Relaxed structures: amorphous Ge45Ga8Se28S19

A learned potential made each cell by melting and quenching, and DFT then relaxed it at 0 K.

A cell of the glass, with its volume free (8 Ga, 45 Ge, 19 S and 28 Se atoms), relaxed in r2SCAN+rVV10:
100
Lattice="13.4928 0 0 0 13.4928 0 0 0 13.4928" pbc="T T T"
Ga 1.584 3.387 0.014
Ge 3.421 10.161 0.044
Ge 6.269 5.669 0.336
Ge 11.95 0.977 0.401
Ge 9.152 0.619 0.457
Ge 6.625 0.477 0.554
S 2.113 8.453 0.59
Ge 5.863 10.112 0.637
Se 11.872 7.457 0.812
Ge 10.093 10.101 0.872
Se 2.535 12.27 0.872
Ge 5.313 2.59 1.206
Ge 11.935 3.466 1.17
Se 4.273 5.728 1.592
Se 8.228 5.993 1.598
Ga 0.28 11.682 1.663
S 0.531 3.956 1.921
S 5.819 12.157 1.852
Ge 8.445 3.551 2.027
Se 13.066 0.287 2.478
Ge 0.524 7.332 2.799
Ge 6.176 8.728 2.771
S 8.312 9.842 2.924
Se 13.22 9.835 3.145
Se 10.657 4.085 3.185
S 8.646 0.325 3.437
Ga 7.483 11.864 3.532
S 4.247 9.905 3.594
Se 3.782 2.422 3.768
Ge 5.083 6.49 3.779
Ge 2.973 7.891 3.889
S 7.335 3.653 4.173
Ge 11.326 2.028 4.728
Se 12.35 7.154 4.711
Ge 1.529 2.562 4.908
S 1.833 4.899 4.918
Ge 5.013 0.556 5.037
Ge 7.437 1.514 4.991
Ge 5.164 4.167 5.108
Se 8.811 7.016 5.339
Ga 0.662 10.12 5.372
Se 2.016 12.175 5.37
Ge 9.576 9.304 5.801
Se 6.562 11.809 5.789
Ge 13.419 5.465 5.9
Ge 4.044 10.419 6.008
Se 2.253 8.434 6.164
S 12.198 3.583 6.372
Se 9.352 1.817 6.521
Ge 9.697 4.382 6.784
Se 11.544 12.474 6.873
Ge 7.485 9.942 7.029
S 5.725 8.478 7.084
Ga 7.368 6.884 7.176
Ge 12.608 10.345 7.236
S 6.971 4.651 7.315
Se 2.438 2.453 7.395
Ge 4.484 1.11 7.469
Ge 1.735 12.685 7.775
Ge 10.813 8.844 7.974
Se 0.305 6.3 8.056
Ge 0.336 1.281 8.354
S 3.908 12.621 8.476
S 7.928 12.94 8.835
S 0.727 10.827 8.893
Ga 10.306 12.742 8.902
S 4.064 5.644 9.06
Ge 0.246 4.191 9.306
Ge 5.949 4.477 9.326
Se 10.557 4.683 9.255
S 8.18 7.488 9.339
Ge 2.052 8.837 9.548
Ge 7.763 10.649 9.532
Ge 5.44 2.09 9.554
Se 10.215 10.453 9.841
Ge 10.562 7.151 9.868
Ge 2.597 4.367 10.224
Se 11.109 0.987 10.302
Ge 7.319 0.89 10.52
Ge 1.346 0.89 10.719
Ge 7.465 5.826 10.761
Se 13.397 8.062 10.833
Ge 3.451 2.163 11.003
Se 3.123 10.618 11.171
Ge 13.408 5.605 11.363
Ge 9.52 4.495 11.514
Ge 9.304 1.869 11.677
Se 5.925 12.987 11.929
Se 5.917 7.163 12.042
Ga 1.478 12.286 12.05
S 0.109 2.323 12.096
Ge 7.532 10.598 12.232
Se 2.167 5.506 12.402
Se 6.438 3.578 12.693
Se 9.029 8.722 12.721
Se 12.868 11.144 12.898
Ge 11.53 5.396 13.019
S 9.272 11.987 12.958
Ga 0.064 8.8 13.106
S 3.403 1.979 13.347

A cell of the glass, with its volume free (8 Ga, 45 Ge, 19 S and 28 Se atoms), relaxed in r2SCAN+rVV10:
100
Lattice="13.4831 0 0 0 13.4831 0 0 0 13.4831" pbc="T T T"
Ge 4.577 2.702 0.022
Ge 5.169 6.188 0.259
Ge 2.388 11.425 0.306
Ge 5.714 12.697 0.408
Ge 0.42 7.844 0.515
Ge 11.583 8.593 0.482
Se 11.144 5.411 0.778
Se 0.854 13.136 0.858
Ge 0.163 3.604 0.953
S 2.465 3.175 1.199
Se 11.891 10.852 1.377
Se 7.57 6.742 1.496
Se 5.822 10.651 1.599
Se 8.283 3.028 1.681
Ga 9.465 11.112 1.72
Se 4.938 0.932 1.949
Ga 2.412 1.056 2.007
Ge 10.386 7.203 2.199
Se 8.539 13.186 2.415
Ge 3.615 11.113 2.476
Se 11.746 1.047 2.911
Ga 7.053 4.81 2.858
Ge 1.126 7.681 2.89
S 4.999 4.045 3.141
S 4.758 7.712 3.367
Ge 9.923 2.472 3.452
S 1.607 5.603 3.508
Ge 3.022 9.066 3.712
S 9.473 10.004 3.837
Ge 11.853 10.469 3.944
S 11.184 4.296 3.973
Ga 3.832 5.762 4.018
Se 12.408 7.95 3.96
S 1.75 0.866 4.239
Ge 13.3 2.533 4.156
Ge 4.199 12.848 4.322
Ga 8.47 12.065 4.506
Ge 9.951 6.128 4.674
Se 6.224 11.15 4.84
S 7.985 4.837 4.979
Se 6.582 1.88 5.616
Ge 2.935 2.696 5.553
Ge 8.973 1.759 5.661
S 9.609 13.166 6.127
Ge 2.744 9.382 6.167
Se 6.867 7.96 6.314
S 3.246 11.659 6.374
Se 4.048 5.43 6.5
S 12.486 1.91 6.605
Ga 6.428 5.561 6.591
Ge 11.003 5.512 6.91
Se 13.381 5.621 6.924
Ga 0.844 3.313 6.996
Ge 0.316 8.754 6.982
Se 12.882 11.091 7.025
Ge 10.532 3.014 7.216
Ge 5.683 11.357 7.207
Ge 1.593 13.248 7.278
Ge 5.86 0.479 7.441
Ge 4.84 8.868 7.487
Se 3.641 1.423 7.654
Se 8.495 10.692 7.745
Ga 8.362 8.33 8.193
S 10.493 7.337 8.327
S 7.406 4.812 8.47
Ge 4.067 7.157 9.178
S 1.035 8.522 9.248
S 6.826 1.378 9.25
Ge 13.019 11.663 9.327
Se 1.497 3.087 9.412
Ge 1.481 5.902 9.385
Ge 10.862 2.174 9.523
Se 1.617 12.681 9.699
Ge 11.07 13.154 9.738
Ge 8.956 11.853 9.777
Ge 6.217 6.049 9.925
Ge 12.891 3.261 10.495
Se 7.656 8.006 10.454
Se 5.104 11.558 10.461
Ge 9.887 6.606 10.63
Ge 6.98 13.053 10.562
Ge 13.242 9.654 10.754
S 12.772 5.53 10.93
Se 9.391 2.712 11.279
Ge 3.439 8.149 11.471
Ge 11.124 8.681 11.561
Se 3.563 1.374 11.676
Se 6.144 4.703 11.845
Se 2.686 5.765 11.783
Ge 9.794 10.707 11.761
Se 11.255 12.719 12.139
Ge 3.935 12.635 12.281
S 12.991 2.226 12.51
Ge 1.534 9.469 12.522
Se 7.472 0.362 12.758
S 5.213 8.289 12.809
Ge 0.53 5.628 12.932
Ge 10.663 1.678 13.168
Ge 8.809 5.005 13.423
S 8.406 10.172 13.428

A cell of the glass, with its volume free (8 Ga, 45 Ge, 19 S and 28 Se atoms), relaxed in r2SCAN+rVV10:
100
Lattice="13.5819 0 0 0 13.5819 0 0 0 13.5819" pbc="T T T"
Ga 1.345 2.722 0.079
Se 5.309 4.249 0.321
Ge 10.411 10.096 0.289
S 8.528 5.393 0.424
Se 9.496 1.803 0.463
S 11.952 3.941 0.716
Se 10.278 12.452 0.721
Ge 4.794 1.632 0.989
S 1.869 4.776 1.118
Se 5.616 7.9 1.336
Ge 13.222 5.823 1.406
Ge 1.323 12.86 1.437
Se 0.2 1.352 1.695
Ga 6.591 5.661 1.845
S 6.898 11.108 1.794
Ge 9.867 3.824 1.853
S 3.547 12.859 1.933
Se 9.937 8.637 2.105
Se 1.665 8.766 2.104
Ge 0.192 10.69 2.127
Ga 7.577 9.076 2.405
Ge 8.647 12.273 2.482
Se 7.497 0.772 2.951
Ga 2.307 4.262 3.299
Se 4.265 2.885 3.601
Ge 7.388 6.202 4.176
Ge 12.546 11.053 4.236
Ge 3.599 13.071 4.18
S 11.829 13.234 4.172
Se 0.108 4.101 4.294
Se 3.586 6.15 4.336
Se 9.766 6.08 4.424
S 6.893 8.368 4.428
Ge 10.158 11.681 4.421
Ge 6.001 0.046 4.732
Se 3.309 10.763 4.747
S 1.849 0.772 4.807
S 9.772 2.354 5.183
Se 13.018 7.884 5.491
Se 6.646 11.506 5.603
Ge 4.293 4.137 5.663
Ge 12.39 2.307 5.937
Ga 13.462 5.629 6.141
Ga 9.705 4.477 6.169
Ge 6.386 5.245 6.226
Se 6.344 1.676 6.448
Ge 2.932 7.43 6.412
Ge 0.357 11.292 6.354
Ge 8.783 12.199 6.402
Ge 8.678 1.085 6.689
Ge 1.373 13.515 6.846
Se 9.345 8.668 7.134
Ga 3.653 10.991 7.1
S 5.296 7.007 7.338
Ga 11.786 8.832 7.289
Se 11.808 4.363 7.422
S 1.747 5.634 7.518
Ge 2.741 3.44 7.568
S 12.002 11.178 7.577
S 7.991 4.7 7.665
S 1.594 9.962 7.783
Se 3.517 13.283 7.837
Se 13.54 1.355 8.101
Ge 8.911 10.696 8.34
Se 9.771 1.73 8.69
S 4.748 9.896 8.745
Ge 10.204 6.869 9.018
Se 4.528 3.834 9.304
Ge 6.685 10.699 9.398
Ge 1.275 11.735 9.363
Se 6.762 13.186 9.391
Ge 4.846 6.146 9.467
S 12.221 8.287 9.495
Ge 12.492 10.685 9.926
Se 2.695 7.065 10.122
Ge 8.943 0.241 10.375
Ge 10.097 11.489 10.405
Ge 1.306 1.38 10.527
Ge 8.891 7.71 10.976
Ge 4.775 0.382 11.061
Se 10.372 4.794 11.059
Ge 6.685 6.618 11.096
Ge 2.619 10.844 11.276
Se 13.073 13.568 11.543
S 0.496 3.387 11.574
Ge 6.429 10.308 11.82
Ge 3.027 8.52 11.977
Ge 8.914 10.009 11.961
Ge 11.717 2.87 12.12
Ge 8.124 2.013 12.154
S 4.529 11.809 12.152
Ge 7.19 4.453 12.359
Ge 5.414 8.159 12.547
Se 13.463 6.49 12.603
Ge 10.456 6.584 12.744
Ge 0.902 12.062 12.723
Se 6.447 0.488 12.941
S 3.17 1.629 12.853
Ge 0.975 8.406 13.381
Ge 12.904 10.252 13.401

A cell of the glass, with its volume free (8 Ga, 45 Ge, 19 S and 28 Se atoms), relaxed in r2SCAN+rVV10:
100
Lattice="13.6416 0 0 0 13.6416 0 0 0 13.6416" pbc="T T T"
Ge 10.146 1.081 0.1
Ge 4.556 7.505 0.11
S 1.755 5.325 0.239
Ge 5.283 3.774 0.457
Se 11.533 6.568 0.569
S 8.114 11.613 1.111
Se 1.473 1.786 1.159
Ge 11.948 4.355 1.435
Se 5.899 5.874 1.374
Se 0.767 8.85 1.363
Ge 0.718 3.985 1.724
Se 8.357 8.005 2.001
Se 4.513 9.12 2.093
Se 8.46 4.051 2.256
Ga 12.193 8.195 2.333
Ge 12.514 12.464 2.321
Ge 10.523 0.313 2.43
Se 5.087 2.263 2.357
S 2.581 12.422 2.629
Ge 8.976 10.175 2.662
Ge 6.323 12.319 2.804
Ge 11.401 10.376 3.097
Ge 3.316 5.925 3.245
Ge 6.401 8.431 3.327
Ge 0.922 0.221 3.45
Ge 10.615 3.872 3.429
Ge 7.213 2.39 3.504
Ge 1.507 7.68 3.465
Ge 8.291 0.138 3.573
S 11.563 1.873 3.732
Se 1.421 4.353 3.988
S 12.953 6.853 4.066
Se 7.261 10.523 4.404
Ge 3.33 11.815 4.646
Ge 2.749 2.259 4.673
Se 6.599 6.752 4.955
S 1.568 9.238 5.044
Se 4.813 0.046 5.212
Ge 3.898 9.371 5.217
S 9.836 7.25 5.415
Ga 9.923 5.001 5.586
Ge 4.303 6.377 5.61
Se 11.462 10.146 5.576
S 9.099 13.521 5.693
S 1.345 12.439 5.773
Ge 6.805 3.001 5.855
Ge 4.439 3.784 5.943
Ge 11.894 7.731 5.995
S 1.068 2.314 6.436
S 8.031 4.62 6.757
Ga 13.23 11.305 6.883
Ge 7.655 0.971 7.02
Se 11.719 4.091 6.959
Se 1.337 6.021 7.256
Ga 0.884 0.335 7.503
S 12.381 13.304 7.537
Ge 5.592 13.371 7.476
S 3.814 9.811 7.619
Ge 7.948 9.453 7.699
Ge 12.685 6.131 7.88
Ge 4.259 7.46 7.998
Ge 5.843 10.949 8.017
Ga 1.646 3.801 8.088
S 3.954 3.467 8.23
Se 0.199 9.829 8.578
Ge 11.052 2.264 8.878
Ga 4.283 1.201 8.965
Se 6.538 7.714 8.954
Se 8.66 1.596 9.077
S 9.024 10.783 9.438
Se 2.223 13.601 9.478
Se 9.974 7.498 9.708
Se 0.366 3.413 10.03
Ge 6.574 4.067 9.959
Ge 3.017 6.485 10.112
Ge 12.678 11.379 10.155
Ge 11.854 6.166 10.299
S 5.58 11.271 10.297
Ge 10.793 9.609 10.604
Ga 5.457 8.993 10.795
Ge 10.833 3.889 10.933
Ge 7.765 12.183 10.912
Se 5.445 1.904 11.016
Se 3.118 8.748 11.032
Ge 1.747 1.822 11.241
Se 13.573 7.583 11.198
S 5.126 5.493 11.274
Se 8.559 4.691 11.756
Ge 3.8 3.613 12.005
Se 10.754 13.089 12.101
Se 0.372 11.01 12.231
S 6.639 8.489 12.667
Ge 8.002 10.383 12.755
Ge 13.578 1.258 12.928
Se 10.169 9.456 12.977
Ge 11.645 2.895 13.088
S 7.936 1.128 13.375
Ge 12.74 12.593 13.427
Ge 7.641 3.311 13.536
Ga 0.24 6.975 13.469

A cell of the glass, with its volume free (8 Ga, 45 Ge, 19 S and 28 Se atoms), relaxed in r2SCAN+rVV10:
100
Lattice="13.5576 0 0 0 13.5576 0 0 0 13.5576" pbc="T T T"
Ge 6.041 3.725 0.133
Se 6.574 6.039 0.067
Ge 8.551 12.405 0.17
Se 12.868 1.486 0.318
Se 12.899 8.19 0.337
Ge 2.948 6.054 0.416
Ge 1.733 8.324 0.657
S 7.021 0.41 0.783
Se 7.213 10.363 1.058
Ga 0.342 3.443 1.214
Ga 10.431 5.103 1.34
Ge 10.603 0.226 1.385
Ge 0.675 11.429 1.352
Ge 5.543 12.3 1.413
Se 11.71 11.442 1.574
Se 9.18 3.128 1.69
S 9.479 7.117 1.667
S 5.666 3.432 2.349
S 12.284 4.45 2.539
Se 2.106 3.041 2.707
Ge 3.59 10.7 2.726
Se 2.232 12.922 2.725
Ge 2.228 5.41 2.775
Se 1.343 9.438 2.843
Ge 7.615 4.166 3.136
Ge 13.443 6.243 3.425
Ge 8.304 6.545 3.537
S 4.575 7.623 3.496
Ge 7.3 10.421 3.516
Ge 11.468 7.946 3.563
Ga 10.882 11.431 3.836
Se 9.706 13.525 3.861
Ge 6.079 12.607 4.085
Ge 6.572 8.197 4.318
S 9.312 9.901 4.458
Se 13.33 1.268 4.704
Ge 3.521 6.043 4.751
Se 7.915 2.83 5.126
Se 10.098 6.401 5.084
Se 4.28 11.097 5.084
S 12.772 11.259 5.106
Ge 2.074 12.613 5.252
Ge 10.389 3.446 5.372
Se 3.797 0.987 5.623
S 13.482 5.346 5.585
Ge 11.076 0.947 5.662
Ge 12.432 9.053 5.744
Ge 4.695 4.416 6.293
Ge 1.599 6.662 6.308
Ge 6.487 8.687 6.764
Se 1.007 8.926 6.846
Ge 0.187 2.23 6.865
Ge 2.693 2.902 6.902
Ge 7.077 11.234 6.966
Ge 11.756 12.545 7.225
Ge 7.119 3.895 7.308
Se 4.285 8.356 7.632
Ga 4.698 0.511 7.822
Se 10.07 3.608 7.799
Se 7.793 7.015 7.849
Ge 11.244 10.023 7.79
S 0.237 13.543 7.975
Se 6.991 1.339 8.157
Ge 12.475 4.097 8.23
Ge 4.337 6.013 8.164
Se 1.939 5.621 8.419
S 9.016 10.458 8.359
Se 4.983 11.789 8.704
S 3.121 1.818 8.977
S 10.627 0.118 9.206
Ge 7.452 8.24 10.021
Ge 12.823 0.18 10.113
Se 13.1 7.225 10.103
Ge 11.4 8.888 10.058
Ga 9.697 11.815 10.123
Ge 10.33 5.448 10.245
Se 13.075 2.65 10.333
Ge 6.275 1.494 10.498
Ge 4.578 5.388 10.469
Ga 4.409 3.011 10.65
S 8.135 4.401 10.607
Se 1.352 10.587 10.808
S 9.627 7.637 10.888
Ge 5.632 12.7 10.938
Ge 6.718 6.146 11.238
Ge 2.988 6.969 11.512
Se 7.685 11.519 11.477
Se 11.191 10.677 11.609
S 4.463 8.722 11.669
S 9.688 1.506 12.095
Ge 7.754 2.632 12.096
Ge 0.351 12.314 12.235
Ga 11.596 2.722 12.259
Ga 13.092 6.401 12.378
Se 2.36 0.235 12.625
S 11.124 4.984 12.632
Ge 2.834 9.993 12.558
Ge 4.038 12.157 12.868
S 4.129 2.836 12.982
S 1.092 4.814 13.019

A cell of the glass, with its volume free (8 Ga, 45 Ge, 19 S and 28 Se atoms), relaxed in r2SCAN+rVV10:
100
Lattice="13.4786 0 0 0 13.4786 0 0 0 13.4786" pbc="T T T"
Ge 7.868 5.706 0.019
Ge 6.482 13.447 0.102
Ge 4.656 8.744 0.208
S 9.502 8.416 0.279
Ge 6.142 3.878 0.39
Ge 12.395 10.405 0.722
Se 9.99 5.207 0.921
Ge 1.415 0.374 0.973
Ge 12.586 12.887 1.017
Se 1.056 9.327 1.235
S 2.819 2.167 1.31
Ge 6.416 7.216 1.347
Ge 13.424 6.933 1.371
S 2.137 5.923 1.531
Ge 4.622 12.516 1.504
S 9.084 1.834 1.622
Ge 6.717 1.834 1.717
Se 8.403 11.845 1.888
Ge 10.229 9.676 2.03
Se 12.843 3.16 2.195
S 4.398 10.339 2.161
Se 5.261 5.206 2.311
Ga 1.64 3.832 2.411
S 1.544 12.589 2.905
Ge 9.632 3.93 3.037
Ge 9.42 0.188 3.147
S 7.581 8.091 3.197
Ge 11.825 13.247 3.402
Ge 0.69 9.557 3.649
Ge 7.102 4.247 3.733
Ge 10.992 7.866 3.767
Ga 5.73 9.371 3.834
Ge 3.562 13.446 3.779
Se 13.407 7.202 3.973
Ge 5.82 2.077 4.134
Ge 13.02 1.833 4.163
Se 4.165 7.685 4.463
Ga 12.526 11.181 4.614
Se 2.541 3.958 4.697
Ge 1.949 1.588 4.902
Ge 7.938 1.034 5.039
Se 10.021 6.002 4.976
Ge 7.639 6.476 5.007
Ge 2.725 9.48 5.071
S 6.204 11.052 5.207
Se 10.723 9.759 5.434
Ge 4.022 11.631 5.464
S 12.346 3.546 5.591
S 8.816 2.94 6.133
S 0.559 11.681 6.344
S 11.357 0.396 6.826
Ge 0.851 4.177 6.772
Se 7.375 7.971 6.879
S 1.924 8.586 6.981
Se 7.645 13.238 7.103
Se 1.682 1.664 7.316
Ge 10.901 2.913 7.519
Se 12.615 6.627 7.539
Ge 11.666 8.912 7.619
S 3.874 11.985 7.673
Ga 13.416 13.463 7.721
Ga 7.518 2.134 7.959
Se 5.247 2.687 7.955
Ge 4.519 9.731 7.991
Ge 10.458 5.571 8.096
Ge 9.403 7.835 8.17
Ge 0.562 10.09 8.153
Ga 9.768 13.397 8.387
Se 3.812 5.994 8.544
Se 6.948 10.444 9.257
S 10.27 11.522 9.464
Ge 5.208 4.404 9.628
S 7.388 4.996 9.714
Se 9.007 1.763 9.811
S 12.528 2.52 9.973
Se 0.533 12.82 9.963
Ge 8.346 8.703 10.228
Ge 13.372 4.992 10.257
Se 3.393 9.77 10.291
Ga 3.532 7.376 10.457
Se 10.892 5.643 10.621
Se 2.56 2.36 10.65
Ge 3.786 13.36 10.83
Ga 11.941 12.101 10.856
Ge 5.425 11.098 11.071
Ge 7.324 6.657 11.251
Ge 10.739 3.216 11.393
Se 5.756 1.232 11.558
Se 1.467 7.143 11.669
Ge 0.426 1.777 11.794
Se 12.12 9.851 11.816
Ge 4.426 3.453 11.87
S 5.156 6.687 11.955
Ge 9.529 9.921 12.088
Se 11.13 0.122 12.683
Se 0.019 4.178 12.699
Ge 2.296 5.133 12.762
S 6.443 9.949 12.765
Ge 8.781 12.329 12.872
Se 2.876 12.392 13.142
